Relaxed point defects in Ni4B3 (Pnma)

Each is one defect in a periodic cell, named by the atoms that it adds and removes. Nearby atoms may have rearranged, and its site needn't be the most stable one. Unless it was free, the lattice is the bulk crystal's, which may come from another functional.

One interstitial C atom (B48CNi64), relaxed in PBEsol with the lattice free:
113
Lattice="0.0165 -5.9557 -6.5119 -11.8822 5.9557 0.0302 -23.7644 23.8228 0.0604" pbc="T T T"
B -5.438 -0.772 -6.38
Ni -13.629 3.698 -6.417
Ni -13.654 6.697 -6.397
Ni -25.511 15.651 -6.387
Ni -25.502 18.608 -6.409
B -17.32 8.209 -6.35
B -17.328 11.179 -6.345
B -29.21 20.081 -6.315
B -12.164 2.226 -6.072
B -12.182 5.193 -6.038
B -24.064 14.157 -6.008
B -24.046 17.123 -6.042
Ni -15.415 5.183 -5.701
Ni -15.415 8.21 -5.701
Ni -27.302 17.141 -5.677
Ni -27.302 20.075 -5.677
Ni -7.377 -0.83 -5.49
Ni -7.377 2.312 -5.49
B -8.933 0.741 -5.405
B -9.006 3.7 -5.284
Ni -19.273 11.141 -5.343
Ni -19.273 14.164 -5.343
B -20.888 15.649 -5.254
B -20.845 12.652 -5.163
Ni -5.279 0.741 -4.937
Ni -17.194 9.704 -4.865
Ni -11.257 3.683 -4.825
Ni -11.264 6.697 -4.821
Ni -17.218 12.652 -4.834
Ni -23.139 15.666 -4.795
Ni -23.225 18.608 -4.825
Ni -29.076 21.556 -4.835
B -3.047 -2.262 -4.448
B -14.908 6.697 -4.438
B -14.929 9.699 -4.418
B -26.84 18.608 -4.368
Ni -13.332 5.195 -4.306
Ni -13.332 8.198 -4.306
Ni -25.239 17.115 -4.287
Ni -25.239 20.101 -4.287
Ni -9.467 2.128 -4.002
Ni -9.49 5.183 -3.985
Ni -21.372 14.166 -3.954
Ni -21.35 17.221 -3.972
B -6.141 2.269 -3.715
B -29.906 23.036 -3.654
Ni -7.42 0.741 -3.649
B -18.122 11.159 -3.619
B -18.122 14.146 -3.619
B -11.402 5.199 -3.361
B -11.402 8.195 -3.361
Ni -7.692 3.694 -3.302
Ni -19.589 12.652 -3.262
Ni -19.574 15.655 -3.272
B -23.329 17.123 -3.332
B -23.329 20.094 -3.332
Ni -4.119 -0.768 -3.225
Ni -16.001 8.206 -3.195
Ni -16.063 11.166 -3.155
B -12.359 3.715 -3.071
B -12.344 6.697 -3.074
B -24.326 18.608 -3.08
Ni -27.945 20.094 -3.124
B -24.241 15.634 -3.041
B -5.506 0.741 -2.889
B -17.507 9.672 -2.804
B -17.528 12.652 -2.792
B -29.389 21.589 -2.773
Ni -14.251 6.697 -2.446
Ni -14.264 9.68 -2.438
Ni -26.177 18.608 -2.402
Ni -26.146 21.58 -2.408
C -32.601 24.564 -2.404
Ni -10.428 3.685 -2.135
Ni -10.415 6.697 -2.134
Ni -22.31 15.664 -2.105
Ni -22.552 18.608 -2.06
B -8.817 5.187 -2.04
B -20.699 14.162 -2.009
B -20.731 17.115 -1.961
B -32.613 26.057 -1.931
Ni -6.506 2.173 -1.661
Ni -12.474 5.203 -1.603
Ni -12.474 8.191 -1.603
Ni -18.42 11.15 -1.584
Ni -18.42 14.155 -1.584
Ni -30.271 23.132 -1.601
Ni -24.414 17.106 -1.545
Ni -24.414 20.11 -1.545
B -14.751 8.182 -1.16
Ni -16.346 9.662 -1.062
B -14.762 11.155 -1.147
B -26.644 20.105 -1.117
B -26.633 23.079 -1.13
Ni -28.223 24.564 -1.05
Ni -16.358 12.652 -1.042
Ni -28.228 21.599 -1.032
Ni -8.325 3.683 -0.775
Ni -8.309 6.697 -0.798
Ni -20.207 15.666 -0.745
Ni -20.204 18.608 -0.571
B -11.579 6.697 -0.394
B -11.581 9.675 -0.372
B -23.528 18.608 -0.293
B -23.463 21.585 -0.342
B -6.401 3.681 -0.167
B -18.282 12.652 -0.123
B -18.283 15.668 -0.137
B -30.159 24.564 -0.051
Ni -10.105 5.213 -0.027
Ni -10.105 8.181 -0.027
Ni -22.032 17.102 0.05
Ni -22.032 20.114 0.05
